Relaxed structures from a DFT study of antisite disorder in Al2Ti (Cmmm); long-range order parameter 0.74, where 1 is ordered and 0 random

They can include metastable forms, forms that only their symmetry keeps from distorting, and reference structures, such as a clean host or a free molecule. Many lattices were held, and may come from another functional. Learned potentials proposed many of the starting structures, and made any amorphous part.

A periodic cell (128 Al and 64 Ti atoms), relaxed in PBEsol with the lattice free:
192
Lattice="-1.964 -6.0151 11.9653 -13.8414 6.0227 -0.0113 -3.95 -12.0201 -7.9755" pbc="T T T"
Ti -9.85 -9.907 -5.983
Al -11.863 -8.089 -5.964
Al -17.771 -5.963 -5.983
Al -13.835 -6.033 -5.973
Al -15.789 -3.927 -5.959
Al -5.918 -9.911 -5.949
Al -7.906 -7.991 -5.912
Al -9.88 -5.994 -5.927
Al -5.935 -11.994 -4.011
Ti -11.828 -10.133 -4.005
Ti -3.95 -10.078 -3.996
Ti -7.918 -10.04 -4.044
Ti -13.856 -7.939 -3.98
Al -15.805 -5.967 -3.967
Al -3.927 -5.988 -3.966
Ti -7.931 -5.899 -4.03
Ti -13.812 -4.111 -4.019
Ti -9.91 -7.986 -3.943
Ti -17.787 -7.899 -3.943
Ti -5.898 -7.872 -3.901
Al -11.849 -6.011 -3.947
Al -9.872 -3.905 -3.921
Ti -15.819 -1.893 -3.944
Ti -11.839 -1.896 -3.94
Al -5.932 -14.071 -2.013
Al -7.895 -11.986 -1.987
Al -3.945 -11.934 -1.973
Al -13.834 -10.032 -2.031
Al -9.881 -9.955 -1.968
Al -5.941 -9.919 -2.034
Al -15.787 -8.105 -1.979
Al -11.86 -8.104 -1.978
Al -7.92 -7.967 -2.023
Al -3.947 -8.044 -2.014
Al -13.831 -6.005 -1.998
Al -9.882 -5.955 -2.015
Al -5.969 -5.973 -1.998
Ti -15.768 -3.928 -1.993
Ti -11.923 -3.893 -1.978
Al -7.844 -3.931 -2.007
Al -13.855 -2.044 -1.993
Al -5.897 -2.048 -1.988
Al -15.796 0.029 -1.984
Al -11.83 0.029 -1.962
Al -7.943 -0.009 -1.975
Al -13.843 2.079 -2.015
Al -3.916 -3.972 -1.946
Ti -9.898 -1.996 -1.94
Ti -17.745 -7.967 -0.081
Ti -13.803 -7.939 -0.051
Al -11.83 -5.989 -0.061
Al -7.913 -14.074 -0.007
Al -13.842 -12.054 -0.008
Al -9.892 -11.982 -0.013
Al -5.911 -11.99 -0.027
Ti -15.763 -10.133 0.021
Ti -11.928 -10.128 0.046
Al -7.894 -9.919 -0.013
Al -3.937 -9.906 -0.042
Ti -9.861 -7.927 0.006
Ti -5.935 -7.923 0.04
Al -15.816 -5.996 -0.042
Al -7.905 -5.982 0.002
Al -3.959 -6.028 0.009
Ti -13.834 -4.128 0.013
Ti -5.847 -4.122 0.009
Ti -1.99 -4.101 0.012
Al -9.885 -3.884 -0.047
Ti -7.843 -1.953 -0.018
Ti -15.866 -1.89 -0.026
Ti -11.885 -1.915 -0.041
Ti -3.967 -1.889 0.043
Al -13.85 0.04 0.025
Al -1.957 0.03 0.018
Al -5.905 0.058 0.003
Ti -7.832 1.94 -0.016
Ti -11.935 1.957 0.016
Ti -13.783 4.127 -0.001
Ti -9.912 4.091 0.003
Ti -9.9 0.019 0.077
Al -9.913 -14.057 1.909
Al -5.884 -14.056 1.95
Al -7.914 -11.988 1.946
Al -7.873 -16.027 1.983
Al -11.847 -12.086 1.971
Al -15.827 -12.021 2.012
Al -13.847 -10.002 1.958
Al -9.887 -9.954 1.978
Al -5.925 -9.996 2.042
Al -17.765 -9.937 1.968
Al -15.802 -8.07 1.958
Al -11.855 -8.081 1.972
Al -3.941 -8.079 2.03
Al -7.93 -8.047 2.013
Al -13.818 -6.06 1.997
Al -17.783 -6.006 1.968
Al -9.893 -5.981 1.983
Al -5.938 -5.991 1.992
Al -1.972 -6.019 2.009
Al -15.802 -3.968 1.985
Al -11.843 -3.963 1.955
Al -7.889 -3.944 1.999
Al -3.942 -3.916 2.007
Al -13.856 -2.057 1.981
Al -5.927 -2.067 1.989
Al -9.863 -2.037 1.975
Ti -1.932 -2.017 1.958
Al -11.913 0.008 1.998
Al -7.888 0.029 1.977
Al -3.925 0.066 1.955
Al -9.877 2.032 1.985
Al -11.876 3.947 2.002
Ti -13.908 2.1 2.084
Ti -9.842 -16.006 3.945
Al -7.899 -14.012 3.95
Ti -5.991 -12.084 3.912
Ti -11.895 -10.186 3.919
Ti -5.945 -7.932 3.897
Ti -3.954 -1.853 3.931
Ti -9.933 -0.095 3.883
Al -5.908 0.051 3.931
Al -5.847 -15.934 4.013
Al -11.842 -14.096 3.986
Al -13.844 -12.069 4.002
Al -17.763 -11.995 4.009
Al -9.854 -12.023 3.996
Ti -15.766 -10.127 3.997
Ti -7.933 -10.061 4.038
Ti -3.913 -10.145 4.023
Al -13.834 -8.152 3.969
Ti -17.762 -7.935 3.963
Ti -9.881 -7.941 3.992
Al -15.777 -6.042 3.975
Al -11.839 -6.012 3.972
Al -7.916 -6.002 3.986
Al -3.972 -6.049 3.985
Ti -13.8 -4.102 4.001
Ti -9.888 -4.05 4.028
Ti -5.909 -4.128 4.023
Ti -2.095 -4.086 4.026
Al -11.87 -2.051 3.972
Ti -15.834 -1.935 3.967
Ti -7.836 -1.903 3.981
Al -13.867 0.042 3.983
Ti -11.852 1.943 3.974
Al -3.968 -12.064 5.949
Al -5.91 -10.052 5.898
Al -11.863 -8.082 5.937
Al -11.854 -0.016 5.938
Al -7.945 0.003 5.938
Ti -13.848 2.048 5.918
Al -5.913 -13.999 5.996
Al -7.895 -12.037 5.974
Al -13.816 -9.998 6.014
Al -9.895 -9.968 5.985
Al -15.786 -8.067 5.982
Al -7.882 -8.077 5.982
Al -3.951 -8.108 5.955
Al -13.816 -6.074 5.958
Al -5.94 -6.081 5.999
Al -9.873 -6.025 5.979
Al -1.978 -6.033 5.978
Al -15.794 -3.951 5.969
Al -11.866 -3.963 6.018
Al -3.982 -3.97 5.964
Al -7.895 -3.933 5.976
Al -13.845 -2.057 6.003
Al -9.892 -2.016 5.969
Al -5.926 -2.043 5.972
Ti -13.846 -4.112 7.94
Ti -9.89 -4.075 7.912
Ti -1.995 -4.092 7.942
Ti -7.936 -1.896 7.912
Al -13.834 0.041 7.939
Ti -7.789 -10.081 7.967
Ti -3.921 -10.15 7.963
Al -5.855 -8.158 7.959
Ti -9.871 -7.955 7.984
Al -15.794 -6.016 7.978
Al -11.835 -6.028 7.994
Al -7.898 -6.044 7.965
Al -3.95 -6.03 7.983
Ti -5.918 -4.094 7.968
Ti -15.8 -1.905 7.978
Ti -11.897 -1.898 8.044
Al -7.896 -3.975 9.886
Al -3.927 -8.069 10.004
Al -5.9 -6.041 9.955
Al -11.859 -3.982 9.991
Al -13.841 -2.057 9.962
Al -9.883 -2.083 9.952
Al -15.786 0.035 9.973

A periodic cell (128 Al and 64 Ti atoms), relaxed in PBEsol with the lattice free:
192
Lattice="-9.859 6.0289 -8.003 -5.9311 6.0062 12.0064 7.8706 12.0083 -4.0184" pbc="T T T"
Al -3.949 16.005 -9.967
Al -2.034 18.022 -9.996
Ti -7.876 10.035 -8.047
Ti -5.915 12.014 -8.003
Al -1.98 12.033 -8.004
Ti -0.018 13.894 -7.97
Ti -3.915 13.963 -7.991
Ti -1.949 16.153 -7.966
Al -3.962 18.025 -7.968
Al -5.891 6.057 -5.992
Al -3.909 8.039 -5.979
Al -7.897 8.062 -6.028
Al -5.938 10.044 -6.021
Al -7.874 11.991 -6.025
Al -3.967 12.044 -6.004
Al -0.007 12.044 -5.972
Al -5.936 14.043 -5.997
Al -1.972 14.087 -5.978
Al 1.97 14.083 -6.009
Al -3.936 15.977 -5.982
Al -0.001 15.965 -6.022
Al -5.925 18.052 -6.007
Al -1.979 18.069 -5.994
Al -3.959 20.142 -5.995
Al -1.951 9.975 -5.946
Ti -5.936 16.156 -4.056
Ti -6.003 19.983 -4.062
Ti -5.909 4.124 -4.006
Al -3.931 6.023 -3.981
Al -7.865 6.07 -3.995
Ti -9.874 7.951 -3.993
Al -5.9 8.07 -4.02
Al 3.957 9.89 -4.027
Al -7.948 9.978 -3.981
Ti -3.943 10.039 -4.045
Ti -0.032 10.125 -4.04
Ti 5.868 11.871 -4.03
Al -9.889 12.016 -4.013
Al -5.935 12.018 -3.971
Al 1.978 11.98 -3.998
Ti 3.912 13.914 -4.002
Ti -7.956 13.951 -3.993
Ti -3.944 13.971 -3.975
Ti 0.006 13.969 -3.956
Ti 1.923 16.108 -4.039
Ti -1.977 16.163 -4.021
Al -3.972 18.08 -3.997
Ti -1.929 7.924 -3.902
Ti 1.968 7.975 -3.943
Al -1.998 12.021 -3.936
Al -9.89 14.084 -2.088
Al -7.901 16.003 -2.064
Al -1.975 1.962 -1.98
Al -3.936 3.93 -2.023
Al -0.028 3.912 -1.959
Al -1.964 5.921 -1.989
Al -5.901 6.045 -1.999
Al 2.009 5.962 -2
Al 0 8.007 -2.04
Al 1.989 9.95 -1.992
Al -9.89 9.997 -1.97
Al -5.913 9.997 -1.955
Ti -2.021 9.977 -1.995
Al -0.031 11.945 -1.958
Al -7.92 12.025 -2.016
Ti -3.939 11.97 -2.005
Al 3.972 11.956 -2.004
Al 1.976 14.038 -2.031
Al -5.914 14.091 -2.035
Al -2.036 14.104 -1.989
Al -3.989 16.03 -2.019
Ti -0.029 15.963 -1.993
Al -2.031 18.033 -1.994
Al -5.923 18.067 -2.019
Al -7.925 20.11 -1.999
Al -3.972 20.129 -2.013
Al -5.943 22.046 -2.031
Al 3.977 8.011 -1.939
Al -7.891 8.078 -1.947
Al -3.952 8.081 -1.942
Al -2.019 12.019 -0.059
Ti -11.787 13.928 -0.082
Ti -7.926 13.983 -0.077
Al -9.905 15.941 -0.062
Al -0.026 18.024 -0.053
Al -2.002 3.864 0.014
Al 0.022 5.939 -0.019
Al -3.969 5.98 -0.016
Ti -1.936 7.835 -0.019
Ti -5.966 7.917 0.036
Ti 1.952 7.924 -0.04
Ti -9.854 7.976 0.016
Al -0.029 9.867 -0.049
Ti -4.035 10.095 0.035
Ti -11.811 10.167 0.033
Ti -7.915 10.173 0.018
Al 1.993 12.006 -0.045
Al -9.86 12.057 0.015
Al -5.94 12.074 -0.031
Ti 0.034 13.93 -0.044
Ti -4.024 14 -0.027
Ti 3.953 13.966 0.045
Al 1.938 15.933 -0.028
Ti -5.994 16.157 -0.021
Ti -2.027 16.184 -0.031
Al -7.951 18.038 -0.011
Ti -4.008 18.081 -0.025
Ti -6.006 19.981 -0.039
Ti -0.074 1.883 0.102
Al -7.898 6.013 0.053
Ti 3.951 10.081 0.092
Ti -7.821 22.116 0.094
Al -3.934 8.035 1.944
Al -0.061 12.002 1.92
Al -1.981 14.101 1.926
Al -0.046 15.997 1.912
Al -2.022 18.069 1.941
Al -1.998 1.966 2.043
Al -3.947 3.928 2
Al -0.015 3.93 1.999
Al -1.968 5.942 1.968
Al -5.934 5.955 2.008
Al 0.005 8.008 2.008
Al -7.938 8.133 1.984
Al 1.951 9.938 1.983
Al -5.965 9.987 1.986
Al -1.99 9.957 1.956
Al -11.898 12.059 1.995
Al -7.895 12.097 2.021
Al -3.954 12.054 1.965
Al 1.937 14.027 1.964
Al -9.872 14.082 1.994
Al -5.968 14.124 1.98
Al -11.826 16.002 1.989
Al -7.939 16.015 1.963
Al -3.998 16.044 1.957
Al -9.915 18.021 2
Al -5.933 18.05 1.972
Al -7.91 20.098 2.03
Al -3.996 20.066 2.003
Ti -9.881 10.111 2.053
Al -5.923 21.981 2.056
Ti -5.899 7.941 3.892
Ti -1.939 7.928 3.94
Ti -3.959 10.069 3.934
Ti -0.002 10.141 3.933
Ti -3.907 13.985 3.923
Ti 0.012 13.979 3.936
Ti -2.034 16.136 3.933
Al 0.002 18.031 3.946
Ti -1.967 4.109 4.025
Al -3.927 6.026 3.968
Ti -9.876 7.983 3.963
Ti -11.88 10.082 4.046
Ti -7.901 10.119 4.011
Al -9.878 12.022 4.019
Al -1.992 12.044 3.988
Al 1.942 12.029 3.979
Al -13.796 12.073 4.047
Al -5.912 12.067 4.007
Al -11.813 14.115 4.007
Al -7.875 14.133 4.014
Al 1.93 16.003 3.955
Ti -5.983 16.166 4.017
Al -3.965 18.032 4.016
Ti -1.994 19.917 3.999
Ti -9.822 16.09 4.068
Al -5.91 6.017 5.94
Al -7.875 8.099 5.938
Al -2.039 9.964 5.935
Ti -5.904 10.07 5.918
Ti -2.017 13.998 5.947
Al -3.928 4.016 6.029
Al -2.065 6.011 6.021
Al -3.977 8.063 5.955
Al -9.877 9.949 6.015
Ti -3.934 12.023 5.988
Al -0.047 12.025 5.976
Al -7.883 12.072 6
Al -5.86 14.07 6.012
Al -3.951 15.932 5.968
Al -0.044 15.961 5.987
Al -1.974 17.984 6.005
Al -5.963 8.078 7.917
Al -1.986 12.043 7.95
Ti -4.12 6.035 8.014
Ti -3.96 9.989 8.009
Ti -7.896 10.074 7.968
Al -5.894 11.965 7.984
Ti 0.023 14.009 7.997
Al -3.971 7.994 10.003
Al -5.941 5.978 10.064

A periodic cell (128 Al and 64 Ti atoms), relaxed in PBEsol with the lattice free:
192
Lattice="-1.986 6.0858 -11.9422 0.0116 -12.1032 -7.9289 -15.7708 0.0207 -0.0086" pbc="T T T"
Al -15.794 -5.992 -19.841
Ti -9.81 -6.087 -17.874
Al -13.798 -6.003 -17.858
Al -5.913 -6.031 -17.87
Al -11.784 -4.008 -17.9
Al -7.908 -3.968 -17.914
Al -15.806 -3.931 -17.887
Al -3.955 -3.938 -17.877
Al -2.001 -6.004 -17.818
Ti -13.821 -7.979 -15.886
Ti -1.887 -8.038 -15.868
Al -7.854 -6.061 -15.936
Al -15.801 -6.006 -15.89
Ti -11.8 -5.985 -15.941
Al -3.94 -6.024 -15.866
Ti -13.827 -4.1 -15.949
Ti -9.796 -4.084 -15.905
Al -5.945 -3.856 -15.91
Al -2.031 -3.834 -15.89
Ti -15.781 -1.857 -15.904
Ti -11.833 -1.923 -15.915
Ti -7.884 -1.835 -15.925
Ti -3.978 -1.833 -15.897
Al -5.932 0.04 -15.902
Al -13.789 0.051 -15.906
Al -9.887 0.086 -15.871
Ti -9.864 -7.992 -15.845
Al -5.899 -5.994 -13.965
Al -2.018 -5.973 -13.96
Ti -3.98 -3.966 -13.963
Al -13.771 -1.979 -13.987
Ti -11.806 0.114 -13.96
Al -13.808 2.133 -13.967
Al -1.981 2.115 -13.965
Al -15.76 -8.062 -13.852
Al -7.863 -8.132 -13.88
Al -3.928 -8.146 -13.915
Al -11.822 -8.041 -13.874
Al -13.776 -5.977 -13.926
Al -9.851 -6.001 -13.922
Al -11.818 -3.976 -13.946
Al -15.782 -3.93 -13.923
Al -7.882 -3.927 -13.91
Al -9.897 -2.011 -13.911
Al -5.92 -1.998 -13.874
Al -1.999 -2.021 -13.873
Al -15.778 0.047 -13.934
Al -7.946 0.074 -13.916
Al -3.929 0.076 -13.898
Al -5.887 2.038 -13.921
Ti -9.905 2.119 -13.918
Ti -5.901 -7.963 -11.951
Ti -1.967 -7.993 -11.955
Ti -15.752 -1.881 -11.951
Ti -11.863 -1.92 -11.983
Al -13.788 0.02 -11.953
Al -9.91 0.058 -11.962
Ti -15.778 1.954 -12.004
Ti -11.891 2.033 -12.002
Ti -7.851 1.98 -11.952
Al -5.954 4.027 -11.952
Ti -9.829 -7.957 -11.927
Ti -13.788 -7.926 -11.94
Al -15.8 -5.992 -11.899
Al -11.806 -5.989 -11.901
Al -7.864 -6.048 -11.894
Al -3.922 -6.02 -11.91
Ti -9.79 -4.094 -11.891
Ti -5.918 -4.1 -11.927
Ti -2.038 -4.099 -11.917
Al -13.826 -3.861 -11.904
Ti -7.895 -1.896 -11.913
Ti -3.942 -1.899 -11.935
Al -1.965 0.028 -11.928
Al -5.893 0.051 -11.938
Al -3.852 2.123 -11.921
Al -9.81 3.993 -11.897
Ti -13.933 4.194 -11.925
Ti -1.982 4.156 -11.891
Al -11.832 6.062 -11.93
Al -7.898 6.073 -11.912
Al -3.966 6.056 -11.929
Al -1.966 -10.053 -9.977
Al -15.778 -8.094 -9.957
Al -7.92 0.031 -9.973
Al -11.848 0.065 -9.968
Al -3.93 0.06 -9.964
Al -13.812 2.138 -10.028
Al -15.798 4.056 -9.977
Al -11.835 4.091 -9.985
Al -13.802 -9.981 -9.914
Al -9.861 -9.991 -9.917
Al -5.876 -10.001 -9.925
Al -11.817 -8.114 -9.935
Ti -7.83 -8.118 -9.927
Ti -3.933 -8.075 -9.918
Ti -1.989 -6.075 -9.892
Al -13.79 -6.005 -9.939
Al -9.827 -6.047 -9.932
Al -5.903 -6.032 -9.926
Al -3.929 -3.979 -9.914
Al -15.806 -3.938 -9.914
Al -11.817 -3.934 -9.916
Al -7.895 -3.915 -9.922
Al -5.901 -2.063 -9.948
Al -1.97 -2.075 -9.948
Ti -13.761 -1.997 -9.866
Ti -9.95 -1.983 -9.947
Al -15.749 0.073 -9.95
Al -9.873 2.103 -9.942
Al -5.898 2.069 -9.92
Al -1.95 2.088 -9.92
Ti -7.868 4.026 -9.926
Al -3.924 4.03 -9.839
Al -1.953 -8.164 -8.054
Ti -15.762 -10.221 -7.975
Ti -11.849 -10.179 -7.964
Ti -3.881 -10.173 -8.018
Ti -7.884 -10.124 -8.025
Al -15.792 -6.028 -7.988
Al -11.82 -6.022 -7.964
Al -7.879 -6.046 -7.977
Al -3.935 -6.042 -7.991
Ti -15.803 -1.881 -7.961
Ti -7.878 -1.867 -8.013
Ti -3.95 -1.878 -7.995
Al -13.8 0.047 -7.967
Al -9.876 0.045 -7.966
Al -5.904 -0.002 -7.966
Ti -7.813 1.925 -7.965
Al -15.727 2.149 -7.972
Al -11.878 2.155 -7.999
Ti -13.764 -7.96 -7.927
Ti -5.928 -7.971 -7.897
Ti -9.87 -7.939 -7.934
Ti -13.788 -4.113 -7.922
Ti -9.836 -4.097 -7.934
Ti -5.943 -4.062 -7.89
Ti -1.995 -4.056 -7.911
Ti -11.823 -1.926 -7.904
Al -1.968 0.043 -7.941
Ti -3.987 1.89 -7.904
Ti -5.918 4.041 -7.917
Al -15.783 -8.096 -6.016
Al -11.818 -8.146 -5.95
Al -3.936 -8.114 -6.022
Al -1.982 -6.078 -6.004
Al -13.801 -6.043 -5.975
Al -5.921 -6.035 -5.963
Al -15.771 -3.953 -5.96
Al -7.889 -3.975 -5.981
Al -3.946 -3.987 -6.005
Al -13.817 -2.051 -5.997
Al -1.973 -2.059 -5.958
Al -9.859 -2.031 -5.967
Al -5.909 -2.036 -5.985
Al -15.777 0.063 -5.98
Al -11.837 0.08 -5.981
Al -7.876 -8.133 -5.945
Al -9.84 -6.033 -5.945
Al -11.84 -3.959 -5.932
Al -7.9 -0.008 -5.947
Al -3.942 -0.043 -5.923
Al -5.912 2.048 -5.911
Al -13.797 2.11 -5.914
Al -9.887 2.071 -5.948
Al -1.947 2.06 -5.945
Al -15.764 -6.037 -3.986
Ti -13.811 -4.148 -3.998
Ti -5.865 -4.112 -4.009
Ti -1.989 -4.15 -3.999
Ti -9.873 -4.038 -3.995
Al -7.875 -2.101 -3.96
Al -3.925 -2.127 -3.957
Ti -15.706 -1.89 -3.995
Ti -11.931 -1.849 -4.022
Al -13.812 0.042 -3.982
Al -5.917 -0.008 -3.954
Al -1.969 -0.037 -3.961
Al -9.886 -0.016 -3.948
Ti -15.762 1.901 -3.907
Ti -11.845 1.917 -3.917
Ti -7.912 1.926 -3.917
Ti -3.93 1.904 -3.934
Al -13.815 -2.088 -2
Al -9.919 -2.068 -1.992
Al -5.908 -2.104 -1.998
Al -1.94 -2.08 -2.029
Al -7.876 -0.068 -1.979
Al -3.978 -0.066 -1.993
Al -15.785 -0.028 -1.982
Al -11.823 -0.004 -1.979
